Relaxed structures from a DFT study of interstitial H in amorphous In-Zn oxide (In:Zn = 1:2)

They can include metastable forms and reference structures, such as a clean host or a free molecule. Learned potentials proposed many of the starting structures, and made any amorphous part.

A periodic cell (HIn24O84Zn48, charge +1), relaxed in r2SCAN:
157
Lattice="12.459 0 0 0 12.459 0 0 0 12.459" pbc="T T T"
Zn 3.531 6.699 0.024
Zn 1.68 4.05 0.117
In 12.317 6.824 0.102
In 5.364 3.595 0.2
O 8.088 12.125 0.153
Zn 1.642 10.826 0.262
Zn 11.993 1.942 0.364
Zn 8.307 2.133 0.354
O 10.177 2.993 0.628
Zn 2.9 1.634 0.66
Zn 4.82 9.46 0.734
O 8.274 6.891 0.78
Zn 8.214 9.026 0.802
O 7.365 3.827 0.947
In 9.248 4.938 0.947
Zn 11.535 9.471 1.006
In 9.982 12.205 1.073
O 5.257 11.323 1.206
O 11.246 5.532 1.276
O 0.011 11.112 1.271
O 1.304 2.544 1.356
O 2.925 9.837 1.406
Zn 6.721 0.203 1.525
In 6.188 6.777 1.477
O 9.674 10.096 1.498
O 0.264 8.063 1.841
O 6.45 8.834 1.75
O 11.457 0.963 2.019
O 3.914 7.017 1.961
O 8.665 1.273 2.182
Zn 2.227 8.217 2.267
O 4.959 3.781 2.4
O 3.495 1.129 2.522
In 3.643 11.52 2.546
In 10.322 2.626 2.755
Zn 6.941 4.099 2.888
Zn 12.11 5.142 2.893
Zn 3.683 5.24 2.862
O 1.719 5 3.03
O 9.103 4.483 3.094
In 0.116 11.961 3.14
O 6.915 6.082 3.286
In 1.537 2.814 3.369
Zn 9.221 10.085 3.37
O 6.396 0.532 3.516
Zn 11.6 8.206 3.578
Zn 6.299 9.189 3.617
Zn 8.811 6.46 3.738
O 11.976 3.418 3.806
O 10.043 11.81 3.813
In 4.902 2.138 3.887
O 9.582 8.218 4.028
O 2.107 11.319 3.995
O 4.788 10.524 4.077
O 2.086 8.073 4.249
O 12.093 10.026 4.15
In 8.433 0.633 4.252
O 11.928 6.465 4.394
O 0.738 1.074 4.464
Zn 1.452 6.187 4.549
O 7.611 10.286 4.545
H 4.128 10.101 4.643
O 3.054 2.859 4.798
O 4.081 5.7 4.75
O 9.688 2.23 4.881
O 6.631 3.458 4.887
Zn 6.012 6.051 4.987
Zn 3.787 7.638 4.986
O 5.672 8.061 5.032
Zn 1.385 9.775 4.995
Zn 8.608 3.842 5.062
Zn 2.514 0.453 5.182
Zn 11.031 11.133 5.347
In 6.061 11.719 5.421
O 4.572 0.786 5.576
O 8.91 5.703 5.608
In 11.731 2.048 5.711
Zn 8.683 9.035 5.724
Zn 3.4 4.38 6
O 7.773 0.22 6.228
In 10.945 5.928 6.163
O 1.774 5.62 6.414
O 11.474 0.047 6.627
O 11.443 3.955 6.636
O 10.076 10.039 6.634
Zn 6.155 3.931 6.869
O 6.142 5.916 6.92
O 3.539 8.435 6.87
O 1.11 9.645 6.928
In 5.663 8.452 7.119
O 5.351 10.638 7.135
O 2.576 12.241 7.055
O 7.802 8.275 7.244
O 0.813 2.159 7.303
Zn 0.903 4.118 7.299
O 11.919 7.394 7.352
In 1.657 7.558 7.35
Zn 3.143 10.393 7.438
O 4.363 3.47 7.47
Zn 11.696 9.38 7.548
Zn 0.727 0.125 7.57
In 4.073 1.341 7.563
In 8.064 6.208 7.633
Zn 7.689 1.564 7.67
O 7.889 3.59 7.922
In 9.719 11.681 7.931
Zn 10.049 3.532 8.031
O 9.936 5.538 8.153
O 9.421 1.169 8.423
O 6.001 1.025 8.576
Zn 6.241 11.527 8.639
O 1.67 4.223 9.119
Zn 11.187 6.711 9.093
Zn 7.99 9.014 9.138
O 11.208 10.602 9.121
O 8.071 10.968 9.119
O 5.855 8.531 9.201
O 3.195 1.689 9.428
O 1.48 7.682 9.374
O 0.762 0.312 9.548
In 0.661 2.407 9.534
O 9.757 8.051 9.481
O 3.106 10.579 9.454
O 11.015 2.959 9.571
In 3.765 3.729 9.722
O 7.383 6.187 9.773
O 3.718 5.8 9.969
Zn 1.721 9.387 10.014
In 7.793 4.115 10.102
Zn 2.626 12.41 10.11
Zn 1.663 5.918 10.171
Zn 4.694 9.724 10.245
Zn 9.914 1.459 10.298
In 5.447 6.797 10.357
Zn 6.285 1.561 10.48
O 5.788 3.537 10.45
Zn 10.998 9.26 10.464
O 12.061 5.972 10.607
O 5.713 11.364 10.602
Zn 12.033 11.722 10.624
O 8.173 2.179 10.852
Zn 11.185 4.248 11.039
Zn 7.633 11.024 11.136
In 8.919 7.151 11.192
O 9.366 5.053 11.251
O 7.864 9.054 11.34
O 0.517 10.097 11.27
O 0.316 3.124 11.495
O 10.9 0.43 11.649
O 4.422 8.347 11.649
O 3.395 3.249 11.997
Zn 4.757 12.279 12.03
O 10.811 8.251 12.066
O 2.785 12.374 12.101
O 5.37 5.789 12.325
O 1.781 5.977 12.264
O 5.804 1.445 12.458

A periodic cell (HIn24O84Zn48, charge +1), relaxed in HSE06:
157
Lattice="12.459 0 0 0 12.459 0 0 0 12.459" pbc="T T T"
Zn 3.536 6.68 0.01
Zn 1.674 4.032 0.101
In 12.31 6.819 0.111
In 5.364 3.596 0.194
O 8.082 12.116 0.152
Zn 1.664 10.834 0.265
Zn 11.985 1.928 0.368
Zn 8.292 2.154 0.358
O 10.17 2.997 0.635
Zn 2.91 1.63 0.669
Zn 4.819 9.435 0.743
O 8.281 6.884 0.783
Zn 8.228 9.014 0.812
O 7.354 3.842 0.949
In 9.244 4.936 0.95
Zn 11.553 9.488 1.005
In 9.959 12.215 1.07
O 5.258 11.304 1.208
O 11.242 5.523 1.267
O 0.051 11.114 1.288
O 1.304 2.529 1.36
O 2.936 9.831 1.417
Zn 6.712 0.195 1.521
In 6.195 6.769 1.466
O 9.681 10.113 1.498
O 0.258 8.059 1.843
O 6.451 8.813 1.759
O 3.912 7.002 1.943
O 11.435 0.945 2.021
O 8.662 1.279 2.176
Zn 2.227 8.21 2.271
O 4.95 3.766 2.392
O 3.518 1.099 2.512
In 3.653 11.504 2.549
In 10.316 2.618 2.747
Zn 6.925 4.102 2.887
Zn 3.676 5.236 2.862
Zn 12.093 5.151 2.9
O 1.708 4.993 3.042
O 9.109 4.488 3.081
In 0.126 11.968 3.137
O 6.91 6.087 3.276
In 1.508 2.823 3.365
Zn 9.22 10.099 3.373
O 6.4 0.542 3.508
Zn 11.598 8.221 3.586
Zn 6.291 9.184 3.627
Zn 8.804 6.469 3.737
O 11.96 3.414 3.79
O 10.011 11.824 3.829
In 4.893 2.123 3.865
O 9.58 8.231 4.026
O 2.114 11.334 3.99
O 4.79 10.531 4.088
In 8.425 0.658 4.246
O 12.085 10.055 4.155
O 2.089 8.071 4.253
O 11.922 6.472 4.401
O 0.718 1.081 4.456
O 7.601 10.279 4.549
Zn 1.443 6.189 4.554
O 4.079 5.695 4.747
H 4.135 10.122 4.659
O 3.041 2.84 4.767
O 9.693 2.237 4.868
O 6.641 3.451 4.869
Zn 8.613 3.857 5.033
Zn 6.006 6.056 4.984
Zn 3.78 7.623 5.015
O 5.664 8.06 5.048
Zn 1.382 9.781 4.977
Zn 2.517 0.477 5.169
Zn 11.011 11.167 5.351
In 6.067 11.735 5.411
O 4.584 0.796 5.569
O 8.923 5.714 5.601
In 11.72 2.053 5.71
Zn 8.682 9.055 5.732
Zn 3.409 4.357 5.981
O 7.755 0.247 6.195
In 10.942 5.939 6.161
O 1.786 5.628 6.419
O 11.481 0.064 6.635
O 11.435 3.971 6.627
O 10.09 10.045 6.643
Zn 6.174 3.913 6.862
O 6.166 5.88 6.906
O 3.545 8.442 6.878
O 1.122 9.629 6.915
O 2.584 12.265 7.046
In 5.663 8.501 7.111
O 5.367 10.659 7.129
O 7.791 8.274 7.242
O 0.778 2.184 7.309
Zn 0.898 4.137 7.304
O 11.932 7.381 7.353
In 1.669 7.559 7.353
Zn 3.117 10.406 7.45
O 4.372 3.453 7.452
Zn 11.713 9.369 7.532
Zn 0.74 0.164 7.568
In 4.115 1.33 7.557
In 8.053 6.218 7.623
Zn 7.729 1.54 7.676
O 7.911 3.571 7.939
Zn 10.042 3.579 8.03
In 9.757 11.64 7.977
O 9.921 5.57 8.133
O 9.427 1.1 8.459
O 6.03 1.02 8.571
Zn 6.269 11.53 8.642
O 1.665 4.201 9.132
Zn 11.179 6.711 9.092
Zn 7.978 8.989 9.149
O 11.241 10.581 9.132
O 8.086 10.937 9.123
O 5.841 8.511 9.186
O 3.276 1.67 9.421
O 1.498 7.673 9.366
In 0.6 2.429 9.528
O 9.754 8.044 9.506
O 3.093 10.576 9.456
O 0.765 0.353 9.553
O 10.98 2.979 9.572
In 3.761 3.711 9.719
O 7.374 6.187 9.767
O 3.725 5.772 9.981
Zn 1.716 9.376 10.025
In 7.779 4.123 10.101
Zn 2.628 12.428 10.107
Zn 1.66 5.912 10.177
Zn 4.689 9.716 10.234
Zn 9.896 1.465 10.314
In 5.439 6.787 10.346
Zn 6.281 1.58 10.473
O 5.784 3.548 10.451
Zn 10.998 9.249 10.477
O 12.051 5.978 10.615
O 5.712 11.348 10.596
Zn 12.056 11.729 10.623
O 8.165 2.203 10.857
Zn 11.17 4.258 11.056
Zn 7.622 11.002 11.141
In 8.913 7.144 11.201
O 9.341 5.058 11.258
O 0.525 10.104 11.28
O 7.865 9.035 11.353
O 0.295 3.116 11.495
O 4.423 8.337 11.637
O 10.895 0.417 11.653
O 3.401 3.249 12.003
Zn 4.773 12.266 12.035
O 10.82 8.249 12.081
O 2.802 12.375 12.094
O 5.385 5.79 12.321
O 1.769 5.974 12.266
O 5.802 1.449 12.452

A periodic cell (HIn24O84Zn48, net moment 1 μB), relaxed in r2SCAN:
157
Lattice="12.459 0 0 0 12.459 0 0 0 12.459" pbc="T T T"
In 12.321 6.805 0.143
In 5.378 3.585 0.211
Zn 1.697 4.034 0.156
O 8.098 12.117 0.152
Zn 1.634 10.837 0.304
Zn 11.995 1.954 0.384
Zn 8.31 2.147 0.377
O 10.175 3.021 0.641
Zn 2.931 1.61 0.709
Zn 4.807 9.459 0.725
O 8.273 6.896 0.806
Zn 8.213 9.028 0.819
O 7.364 3.831 0.971
In 9.244 4.957 0.986
Zn 11.536 9.449 1.054
In 9.992 12.202 1.065
O 5.274 11.306 1.182
O 12.418 11.125 1.268
O 1.324 2.518 1.388
O 11.237 5.557 1.353
O 2.928 9.856 1.427
Zn 6.723 0.185 1.519
In 6.182 6.777 1.499
O 9.675 10.094 1.513
O 6.45 8.831 1.736
O 3.913 7.01 1.925
O 0.288 8.064 1.869
O 11.443 0.996 2.014
O 8.681 1.258 2.19
Zn 2.254 8.229 2.287
O 4.962 3.761 2.405
O 3.589 1.088 2.507
In 3.732 11.474 2.642
In 10.302 2.648 2.775
Zn 3.692 5.23 2.811
Zn 6.92 4.119 2.927
O 1.723 5.008 3.019
Zn 12.157 5.249 2.975
O 9.047 4.483 3.119
In 0.066 12.004 3.142
O 6.849 6.097 3.343
In 1.463 2.867 3.399
Zn 9.302 10.056 3.396
O 6.408 0.498 3.501
Zn 6.324 9.266 3.587
Zn 11.694 8.201 3.663
O 11.919 3.489 3.822
Zn 8.74 6.478 3.797
O 10.107 11.809 3.831
In 4.918 2.108 3.888
O 2.038 11.477 3.933
O 9.633 8.19 4.071
O 4.773 10.418 4.106
O 12.14 10.038 4.2
In 8.429 0.576 4.26
O 2.164 8.189 4.265
O 0.641 1.128 4.487
O 12.119 6.512 4.49
O 7.682 10.298 4.528
Zn 1.812 6.253 4.58
O 3.907 5.63 4.717
O 2.992 2.736 4.827
O 9.661 2.205 4.897
O 6.624 3.401 4.894
Zn 3.87 8.758 4.931
Zn 5.717 6.182 4.951
Zn 1.425 9.929 5.048
Zn 8.593 3.829 5.08
O 5.702 8.129 5.059
Zn 2.49 0.592 5.18
Zn 11.053 11.12 5.394
In 6.003 11.641 5.394
O 4.617 0.789 5.599
O 8.959 5.681 5.622
H 3.038 10.374 5.613
Zn 8.671 9.039 5.743
In 11.678 2.05 5.756
Zn 3.376 4.313 6.006
O 7.735 0.181 6.224
In 11.001 5.931 6.155
O 1.78 5.6 6.477
O 11.463 0.042 6.676
O 11.429 3.953 6.666
O 10.065 10.04 6.664
Zn 6.134 3.965 6.809
O 6.121 5.951 6.888
O 3.565 8.451 6.98
O 1.048 9.636 6.97
O 2.566 12.311 7.057
In 5.68 8.357 7.168
O 5.393 10.603 7.177
O 0.776 2.167 7.349
Zn 0.902 4.117 7.326
In 1.671 7.561 7.335
O 7.831 8.249 7.269
O 11.917 7.378 7.397
Zn 3.205 10.451 7.412
O 4.37 3.469 7.479
Zn 0.724 0.138 7.598
In 4.121 1.34 7.579
Zn 7.682 1.567 7.621
In 8.065 6.168 7.603
Zn 11.662 9.35 7.59
O 7.871 3.607 7.902
In 9.723 11.688 7.96
Zn 10.04 3.543 8.057
O 9.931 5.533 8.18
O 9.406 1.188 8.42
O 6.034 1.023 8.592
Zn 6.274 11.524 8.638
Zn 11.186 6.692 9.118
Zn 8.021 9.003 9.145
O 8.092 10.96 9.145
O 1.673 4.21 9.16
O 5.888 8.521 9.237
O 11.203 10.607 9.156
O 3.24 1.681 9.443
O 1.489 7.677 9.375
O 3.114 10.6 9.419
O 9.787 8.062 9.516
O 0.767 0.325 9.574
In 0.639 2.415 9.567
O 11 2.967 9.604
In 3.765 3.725 9.746
O 7.392 6.181 9.763
O 3.723 5.796 10.022
Zn 1.733 9.397 9.981
In 7.794 4.118 10.101
Zn 2.635 12.419 10.12
Zn 1.654 5.922 10.183
Zn 4.692 9.726 10.226
Zn 9.9 1.456 10.303
In 5.465 6.792 10.379
Zn 6.293 1.557 10.487
O 5.793 3.538 10.46
Zn 11.037 9.257 10.503
O 12.054 5.962 10.642
O 5.712 11.361 10.603
Zn 12.047 11.72 10.648
O 8.178 2.191 10.871
Zn 11.166 4.244 11.085
Zn 7.62 11.008 11.15
In 8.927 7.152 11.21
O 9.353 5.059 11.282
O 0.548 10.1 11.27
O 7.871 9.043 11.357
O 0.314 3.134 11.53
O 10.901 0.439 11.648
O 4.405 8.352 11.637
O 3.404 3.236 12.023
Zn 4.745 12.273 12.037
O 10.827 8.242 12.1
O 2.775 12.375 12.101
O 5.393 5.786 12.334
O 1.778 5.959 12.279
O 5.816 1.436 12.453
Zn 3.532 6.689 12.455

A periodic cell (HIn24O84Zn48, net moment 1 μB), relaxed in HSE06:
157
Lattice="12.459 0 0 0 12.459 0 0 0 12.459" pbc="T T T"
Zn 1.686 4.019 0.138
In 12.311 6.803 0.147
In 5.375 3.586 0.209
O 8.088 12.105 0.159
Zn 1.665 10.845 0.303
Zn 11.981 1.943 0.39
Zn 8.293 2.171 0.384
Zn 2.933 1.606 0.718
O 10.165 3.022 0.655
Zn 4.809 9.433 0.74
O 8.281 6.887 0.811
Zn 8.232 9.014 0.832
O 7.351 3.849 0.972
In 9.243 4.954 0.991
Zn 11.556 9.474 1.047
In 9.961 12.216 1.071
O 5.269 11.287 1.195
O 11.235 5.548 1.341
O 0.012 11.13 1.285
O 1.318 2.505 1.389
O 2.939 9.847 1.44
Zn 6.709 0.178 1.52
In 6.19 6.769 1.491
O 9.685 10.113 1.516
O 6.456 8.811 1.749
O 3.913 6.997 1.915
O 0.277 8.059 1.863
O 11.419 0.974 2.019
O 8.668 1.272 2.189
Zn 2.244 8.219 2.278
O 4.953 3.741 2.402
O 3.594 1.056 2.509
In 3.732 11.454 2.653
In 10.297 2.638 2.773
Zn 3.691 5.224 2.82
Zn 6.908 4.116 2.925
O 1.717 4.996 3.03
Zn 12.148 5.244 2.975
O 9.053 4.485 3.109
In 0.077 12.004 3.14
O 6.842 6.093 3.33
In 1.446 2.864 3.392
Zn 9.294 10.077 3.4
O 6.403 0.503 3.497
Zn 6.317 9.266 3.599
Zn 11.668 8.207 3.655
O 11.912 3.475 3.805
Zn 8.73 6.482 3.796
O 10.059 11.833 3.844
In 4.906 2.093 3.873
O 2.046 11.465 3.953
O 9.617 8.203 4.066
O 4.757 10.414 4.133
O 12.095 10.065 4.18
In 8.41 0.612 4.26
O 2.158 8.181 4.259
O 0.629 1.127 4.48
O 12.099 6.515 4.485
O 7.667 10.295 4.537
Zn 1.796 6.241 4.582
O 3.913 5.635 4.717
O 2.983 2.732 4.8
O 9.668 2.215 4.892
O 6.633 3.396 4.883
Zn 3.875 8.686 4.918
Zn 5.73 6.172 4.962
Zn 1.386 9.892 5.019
Zn 8.599 3.845 5.057
O 5.717 8.118 5.072
Zn 2.49 0.598 5.176
Zn 11.022 11.163 5.39
In 6.003 11.652 5.391
H 3.141 10.524 5.477
O 4.62 0.796 5.591
O 8.97 5.694 5.618
In 11.675 2.055 5.754
Zn 8.674 9.057 5.752
Zn 3.39 4.303 5.989
O 7.706 0.21 6.193
In 10.999 5.947 6.153
O 1.791 5.609 6.484
O 11.473 0.057 6.682
O 11.423 3.971 6.652
O 10.084 10.044 6.671
Zn 6.157 3.945 6.814
O 6.145 5.917 6.882
O 3.571 8.479 6.947
O 1.088 9.629 6.948
O 2.579 12.331 7.056
In 5.68 8.416 7.159
O 5.407 10.622 7.176
Zn 0.896 4.137 7.335
In 1.697 7.566 7.334
O 7.82 8.253 7.27
O 0.743 2.191 7.356
O 11.939 7.375 7.39
Zn 3.179 10.458 7.421
O 4.379 3.454 7.462
Zn 0.739 0.174 7.599
In 4.156 1.332 7.572
Zn 7.721 1.539 7.636
In 8.057 6.185 7.596
Zn 11.7 9.35 7.564
O 7.9 3.587 7.927
Zn 10.034 3.596 8.049
In 9.767 11.641 8.01
O 9.922 5.573 8.156
O 9.411 1.109 8.459
O 6.057 1.018 8.59
Zn 6.3 11.526 8.647
Zn 11.182 6.706 9.109
O 1.668 4.189 9.175
O 5.867 8.499 9.225
Zn 8.007 8.979 9.16
O 11.246 10.585 9.165
O 8.107 10.929 9.155
O 3.323 1.664 9.442
O 1.521 7.671 9.361
O 3.101 10.595 9.435
O 9.781 8.055 9.543
O 0.77 0.367 9.584
In 0.576 2.438 9.562
O 10.96 2.987 9.6
In 3.76 3.707 9.748
O 7.383 6.179 9.763
O 3.73 5.768 10.03
Zn 1.726 9.386 9.997
In 7.78 4.125 10.105
Zn 2.639 12.435 10.116
Zn 1.653 5.918 10.188
Zn 4.686 9.717 10.222
Zn 9.881 1.462 10.32
In 5.456 6.78 10.372
Zn 6.285 1.574 10.484
O 5.788 3.549 10.465
Zn 11.035 9.246 10.515
O 12.045 5.977 10.643
O 5.713 11.344 10.603
Zn 12.071 11.729 10.654
O 8.167 2.213 10.879
Zn 11.153 4.262 11.089
In 8.922 7.144 11.221
Zn 7.612 10.986 11.159
O 9.332 5.063 11.289
O 0.553 10.103 11.285
O 7.87 9.022 11.373
O 0.286 3.131 11.528
O 4.411 8.34 11.633
O 10.892 0.425 11.656
O 3.407 3.238 12.032
Zn 4.762 12.258 12.048
O 10.831 8.243 12.115
O 2.794 12.378 12.095
O 5.404 5.787 12.333
O 1.765 5.959 12.28
Zn 3.536 6.671 12.448
O 5.81 1.441 12.453

A periodic cell (HIn24O84Zn48, charge -1), relaxed in r2SCAN:
157
Lattice="12.459 0 0 0 12.459 0 0 0 12.459" pbc="T T T"
In 12.32 6.805 0.15
In 5.389 3.583 0.211
Zn 1.698 4.035 0.183
O 8.106 12.121 0.15
Zn 1.616 10.823 0.291
Zn 12.011 1.941 0.386
Zn 8.325 2.143 0.373
O 10.191 3.037 0.626
Zn 2.944 1.617 0.7
Zn 4.807 9.454 0.709
O 8.271 6.899 0.809
Zn 8.207 9.028 0.822
O 7.372 3.819 0.98
In 9.238 4.965 0.994
Zn 11.521 9.434 1.068
O 5.279 11.302 1.134
In 10.006 12.194 1.069
O 12.381 11.125 1.241
O 1.335 2.508 1.403
O 11.232 5.562 1.364
O 2.925 9.848 1.395
Zn 6.712 0.184 1.503
In 6.174 6.773 1.503
O 9.666 10.089 1.519
O 6.446 8.825 1.723
O 3.922 6.993 1.905
O 0.294 8.068 1.867
O 11.456 1.001 2.014
O 8.715 1.262 2.179
Zn 2.276 8.24 2.302
O 4.976 3.772 2.4
O 3.658 1.107 2.461
In 3.739 11.486 2.602
In 10.312 2.654 2.769
Zn 3.687 5.221 2.801
Zn 6.92 4.129 2.938
O 1.725 4.994 3.023
Zn 12.168 5.256 2.98
O 9.045 4.485 3.123
In 0.083 12.004 3.127
In 1.458 2.855 3.418
O 6.85 6.112 3.353
Zn 9.319 10.046 3.406
O 6.437 0.516 3.477
Zn 6.322 9.26 3.579
Zn 11.737 8.21 3.687
O 11.916 3.495 3.822
Zn 8.744 6.486 3.804
O 2.035 11.525 3.836
O 10.121 11.803 3.832
In 4.927 2.104 3.885
O 4.832 10.458 4.029
O 9.655 8.184 4.082
In 8.439 0.568 4.25
O 12.169 10.047 4.208
O 2.181 8.172 4.258
O 0.627 1.129 4.513
O 12.126 6.509 4.495
O 7.698 10.283 4.523
Zn 1.844 6.261 4.585
O 3.91 5.59 4.709
O 2.999 2.715 4.825
O 9.659 2.203 4.892
O 6.63 3.394 4.894
Zn 5.684 6.224 4.946
Zn 3.841 8.889 5.008
Zn 8.595 3.826 5.083
O 5.66 8.161 5.064
Zn 1.465 9.943 5.071
Zn 2.495 0.53 5.172
Zn 11.076 11.113 5.399
In 6.003 11.628 5.38
O 4.638 0.786 5.594
O 8.96 5.677 5.624
H 3.051 10.342 5.648
Zn 8.672 9.04 5.748
In 11.666 2.045 5.766
Zn 3.362 4.294 6.007
O 7.745 0.171 6.216
In 11 5.929 6.152
O 1.774 5.582 6.477
O 11.457 0.039 6.688
O 11.405 3.95 6.665
O 10.069 10.038 6.666
Zn 6.125 3.971 6.793
O 6.125 5.951 6.875
O 1.032 9.622 7.039
O 3.574 8.359 7.076
O 2.564 12.37 7.077
In 5.666 8.34 7.18
O 5.416 10.588 7.169
Zn 0.889 4.119 7.329
O 7.829 8.243 7.267
O 0.738 2.183 7.378
O 11.905 7.355 7.403
In 1.667 7.548 7.362
Zn 3.189 10.446 7.388
O 4.367 3.473 7.484
Zn 0.725 0.152 7.602
In 4.113 1.345 7.575
Zn 7.676 1.567 7.603
In 8.064 6.165 7.599
Zn 11.657 9.345 7.609
O 7.858 3.603 7.895
In 9.718 11.695 7.952
Zn 10.035 3.532 8.066
O 9.917 5.518 8.2
O 9.405 1.204 8.41
O 6.036 1.023 8.582
Zn 6.273 11.52 8.624
Zn 11.187 6.675 9.127
Zn 8.027 9.009 9.139
O 8.094 10.968 9.144
O 1.67 4.214 9.168
O 11.172 10.622 9.174
O 5.916 8.53 9.251
O 1.418 7.664 9.408
O 3.114 10.607 9.416
O 3.26 1.687 9.464
O 9.793 8.06 9.516
O 0.76 0.337 9.585
In 0.626 2.425 9.58
O 10.989 2.972 9.627
In 3.76 3.731 9.756
O 7.39 6.181 9.756
Zn 1.719 9.406 9.928
O 3.714 5.802 10.05
In 7.794 4.119 10.092
Zn 2.629 12.422 10.111
Zn 1.633 5.914 10.2
Zn 4.688 9.726 10.208
Zn 9.893 1.45 10.3
In 5.468 6.797 10.374
Zn 6.288 1.56 10.472
O 5.794 3.543 10.456
Zn 11.045 9.255 10.509
O 5.713 11.363 10.587
Zn 12.039 11.723 10.647
O 12.028 5.936 10.667
O 8.174 2.192 10.869
Zn 11.145 4.222 11.134
Zn 7.617 11.014 11.147
In 8.927 7.154 11.209
O 0.543 10.098 11.245
O 9.332 5.06 11.292
O 7.886 9.052 11.359
O 0.324 3.131 11.545
O 4.408 8.346 11.623
O 10.897 0.448 11.65
O 3.408 3.252 12.031
Zn 4.731 12.278 12.008
O 10.822 8.234 12.103
O 2.761 12.377 12.098
O 5.413 5.781 12.324
O 1.773 5.954 12.291
O 5.813 1.436 12.433
Zn 3.537 6.677 12.434

A periodic cell (HIn24O84Zn48, charge -1), relaxed in HSE06:
157
Lattice="12.459 0 0 0 12.459 0 0 0 12.459" pbc="T T T"
In 5.387 3.584 0.207
Zn 1.691 4.017 0.164
In 12.313 6.799 0.159
O 8.101 12.114 0.153
Zn 1.636 10.831 0.295
Zn 12.001 1.927 0.39
Zn 8.309 2.164 0.377
O 10.183 3.044 0.631
Zn 2.948 1.612 0.706
Zn 4.804 9.431 0.717
O 8.274 6.892 0.813
Zn 8.217 9.018 0.832
O 7.361 3.835 0.98
In 9.232 4.965 0.999
Zn 11.535 9.449 1.067
O 5.274 11.285 1.132
In 9.984 12.204 1.069
O 12.412 11.129 1.253
O 1.333 2.497 1.406
O 11.226 5.557 1.358
O 2.933 9.844 1.407
Zn 6.696 0.175 1.497
In 6.177 6.767 1.495
O 9.672 10.105 1.52
O 6.448 8.807 1.729
O 3.923 6.979 1.894
O 0.286 8.062 1.868
O 11.437 0.986 2.016
O 8.715 1.273 2.173
Zn 2.271 8.235 2.304
O 3.687 1.081 2.446
O 4.97 3.756 2.392
In 3.744 11.474 2.605
In 10.307 2.65 2.761
Zn 3.684 5.213 2.803
Zn 6.905 4.134 2.937
O 1.718 4.989 3.035
Zn 12.16 5.264 2.985
O 9.046 4.488 3.112
In 0.089 12.01 3.123
O 6.842 6.117 3.343
In 1.433 2.86 3.412
Zn 9.313 10.06 3.407
O 6.444 0.527 3.465
Zn 6.315 9.259 3.586
Zn 11.733 8.223 3.696
O 11.902 3.493 3.8
Zn 8.737 6.492 3.805
O 2.036 11.55 3.824
O 10.091 11.817 3.843
In 4.923 2.089 3.865
O 4.841 10.47 4.028
O 9.651 8.195 4.08
In 8.431 0.592 4.242
O 12.16 10.075 4.21
O 2.182 8.172 4.26
O 0.603 1.139 4.509
O 12.114 6.514 4.5
O 7.691 10.274 4.526
Zn 1.848 6.258 4.59
O 3.913 5.581 4.705
O 2.988 2.703 4.791
O 9.665 2.21 4.884
O 6.637 3.391 4.881
Zn 5.678 6.232 4.951
Zn 3.836 8.895 5.021
Zn 8.599 3.839 5.059
O 5.654 8.164 5.077
Zn 1.462 9.947 5.061
Zn 2.497 0.547 5.162
Zn 11.057 11.146 5.4
In 6.003 11.637 5.372
O 4.646 0.795 5.582
O 8.972 5.687 5.62
H 3.064 10.373 5.635
In 11.654 2.047 5.768
Zn 8.674 9.058 5.757
Zn 3.371 4.274 5.988
O 7.722 0.193 6.177
In 10.999 5.939 6.153
O 1.786 5.585 6.485
O 11.465 0.051 6.698
O 11.395 3.962 6.654
O 10.085 10.041 6.674
Zn 6.143 3.959 6.792
O 6.146 5.929 6.864
O 1.049 9.599 7.03
O 3.584 8.354 7.081
O 2.572 12.403 7.074
In 5.668 8.38 7.176
O 5.433 10.6 7.163
Zn 0.882 4.135 7.337
O 7.822 8.244 7.267
O 0.699 2.206 7.389
O 11.921 7.337 7.407
In 1.687 7.544 7.369
Zn 3.165 10.452 7.385
O 4.376 3.456 7.465
Zn 0.737 0.19 7.605
In 4.155 1.335 7.567
Zn 7.716 1.539 7.606
In 8.056 6.179 7.592
Zn 11.677 9.326 7.592
O 7.883 3.585 7.913
In 9.764 11.654 7.998
Zn 10.023 3.579 8.061
O 9.904 5.552 8.18
O 9.412 1.134 8.44
O 6.067 1.016 8.57
Zn 6.303 11.52 8.624
Zn 11.181 6.674 9.13
O 8.113 10.94 9.15
O 1.665 4.188 9.184
O 5.905 8.508 9.243
Zn 8.018 8.987 9.153
O 11.211 10.6 9.183
O 1.435 7.653 9.403
O 3.103 10.603 9.416
O 3.366 1.661 9.467
O 9.793 8.052 9.543
O 0.765 0.38 9.594
In 0.553 2.449 9.576
O 10.943 2.994 9.63
In 3.754 3.71 9.758
O 7.38 6.178 9.752
Zn 1.72 9.395 9.941
In 7.78 4.128 10.095
O 3.721 5.773 10.054
Zn 2.634 12.439 10.103
Zn 1.632 5.906 10.209
Zn 4.684 9.718 10.197
Zn 9.868 1.454 10.314
In 5.458 6.785 10.366
Zn 6.276 1.579 10.46
O 5.788 3.556 10.457
Zn 11.054 9.242 10.522
O 5.714 11.348 10.58
Zn 12.063 11.73 10.648
O 12.019 5.938 10.677
O 8.162 2.215 10.872
Zn 11.124 4.232 11.156
In 8.922 7.151 11.221
Zn 7.608 10.997 11.152
O 9.307 5.069 11.3
O 0.551 10.101 11.255
O 7.888 9.036 11.371
O 0.299 3.123 11.545
O 4.407 8.337 11.613
O 10.89 0.435 11.653
O 3.412 3.253 12.036
Zn 4.745 12.267 12.009
O 10.831 8.231 12.119
O 2.775 12.378 12.09
O 5.424 5.783 12.322
O 1.761 5.951 12.294
O 5.809 1.442 12.424
Zn 3.539 6.663 12.427
